Relaxed surfaces of GaClS (R3m)

Miller indices refer to the conventional cell with roughly a = 3.6 Å, c = 18.2 Å. A slab's termination, or an adsorbate's site, needn't be the most stable one. Unless it was free, the lattice is the bulk crystal's, which may come from another functional.

A (0001) slab (3 Cl, 3 Ga and 3 S atoms), relaxed in r2SCAN+rVV10 with the first 3 atoms held:
9
Lattice="3.6302 0 0 -1.8151 3.1439 0 0 0 29.255" pbc="T T F"
S 0 2.096 13.072
Ga 0 0 14.059
Cl 0 0 16.183
S 0 0 6.85
Ga 1.815 1.048 7.859
Cl 1.815 1.048 9.965
S 1.815 1.048 19.292
Ga 0 2.096 20.302
Cl 0 2.096 22.406

A (11-20) slab (9 Cl, 9 Ga and 9 S atoms), relaxed in r2SCAN+rVV10 with the first 9 atoms held:
27
Lattice="6.2878 0 0 2.0959 6.1023 0 0 0 28.461" pbc="T T F"
Ga 3.144 0.018 12.415
Cl 3.144 2.142 12.415
S 7.336 5.134 12.415
Ga 6.288 0.018 14.23
Cl 6.288 2.142 14.23
S 4.192 5.134 14.23
Ga 3.144 0.018 16.046
Cl 3.144 2.142 16.046
S 7.336 5.134 16.046
Cl 5.359 1.067 5.771
S 4.259 5.277 6.845
Ga 2.247 5.982 7.134
Ga 3.099 0.013 8.693
Cl 3.164 2.153 8.719
S 7.303 5.097 8.811
Cl 6.287 2.093 10.44
S 4.218 5.139 10.595
Ga 2.119 6.069 10.608
S 4.218 5.139 17.866
Ga 2.119 6.069 17.853
Cl 6.287 2.093 18.021
S 7.303 5.097 19.65
Cl 3.164 2.153 19.742
Ga 3.099 0.013 19.768
Ga 2.247 5.982 21.327
S 4.259 5.277 21.616
Cl 5.359 1.067 22.69

A (10-17) slab (16 Cl, 16 Ga and 16 S atoms), relaxed in r2SCAN+rVV10 with the first 22 atoms held:
48
Lattice="7.2605 0 0 -1.8151 9.5421 0 0 0 30.0246" pbc="T T F"
Cl 1.815 8.621 11.369
Cl 5.445 8.621 11.369
S 1.815 5.02 12.42
S 5.445 5.02 12.42
Ga 1.815 7.263 13.002
Ga 5.445 7.263 13.002
Cl 1.815 1.496 13.38
Cl 5.445 1.496 13.38
S 0 7.437 14.43
S 3.63 7.437 14.43
Ga 1.815 0.137 15.012
Ga 5.445 0.137 15.012
Cl 0 3.913 15.39
Cl 3.63 3.913 15.39
S 0 0.312 16.441
S 3.63 0.312 16.441
Ga 0 2.554 17.023
Ga 3.63 2.554 17.023
Cl 1.815 6.33 17.401
Cl 5.445 6.33 17.401
S 1.815 2.729 18.451
S 5.445 2.729 18.451
Cl 1.825 3.654 7.294
Cl 5.436 3.654 7.281
S 2 0.115 8.418
S 5.249 0.124 8.409
Ga 1.833 2.325 8.947
Ga 5.423 2.334 8.941
Ga 5.437 9.234 8.922
Cl -0.008 6.203 9.346
Cl 3.645 6.233 9.352
S -0.003 2.608 10.382
S 3.631 2.62 10.409
Ga 0.003 4.826 10.978
Ga 3.627 4.829 10.963
Ga 5.436 4.978 19.042
Ga 1.866 4.985 19.059
Cl 3.497 8.585 19.504
Cl -0.16 9.022 19.987
S 0.011 5.121 20.43
S 3.667 5.081 20.484
Ga 3.556 7.33 21.256
Ga 0.131 7.202 21.403
Cl 6.162 1.629 21.663
Ga 0.552 0.323 21.953
S 5.462 7.696 22.576
S 1.886 7.352 22.705
Cl 2.153 1.202 23.042

A (01-18) slab (18 Cl, 18 Ga and 18 S atoms), relaxed in r2SCAN+rVV10 with the first 24 atoms held:
54
Lattice="7.2605 0 0 0 10.3694 0 0 0 30.6392" pbc="T T F"
S 1.815 9.154 12.52
S 5.445 9.154 12.52
Cl 1.815 4.005 12.568
Cl 5.445 4.005 12.568
Ga 0 0.213 12.701
Ga 3.63 0.213 12.701
Cl 0 1.463 14.418
Cl 3.63 1.463 14.418
S 0 6.613 14.371
S 3.63 6.613 14.371
Ga 1.815 8.04 14.551
Ga 5.445 8.04 14.551
S 1.815 4.071 16.221
S 5.445 4.071 16.221
Cl 1.815 9.29 16.269
Cl 5.445 9.29 16.269
Ga 0 5.499 16.402
Ga 3.63 5.499 16.402
S 0 1.529 18.071
S 3.63 1.529 18.071
Cl 0 6.748 18.119
Cl 3.63 6.748 18.119
Ga 1.815 2.957 18.252
Ga 5.445 2.957 18.252
Cl 0.003 3.393 5.795
S 3.633 6.528 7.173
S 0.002 6.589 7.151
Ga 0.001 4.318 7.737
Cl 1.802 9.671 8.142
Cl 5.463 9.67 8.143
Ga 1.812 7.556 8.172
Ga 5.453 7.555 8.173
S 1.926 3.554 8.733
S 5.336 3.552 8.732
Ga 3.632 5.128 9.018
Cl 5.302 6.649 10.217
Cl 1.966 6.652 10.217
S 0 1.288 10.661
S 3.63 1.308 10.685
Ga 1.793 2.702 10.888
Ga 5.468 2.702 10.888
Cl 1.815 4.247 19.925
Cl 5.445 4.243 19.924
S 1.815 9.427 19.865
S 5.445 9.377 19.914
Ga 3.666 0.419 20.157
Ga 7.225 0.418 20.157
Ga 1.815 7.752 21.421
Cl 0.032 1.699 21.83
Cl 3.598 1.699 21.83
S 3.668 6.765 21.942
S 7.222 6.765 21.942
Ga 5.445 8.17 21.97
Cl 5.446 9.51 23.636
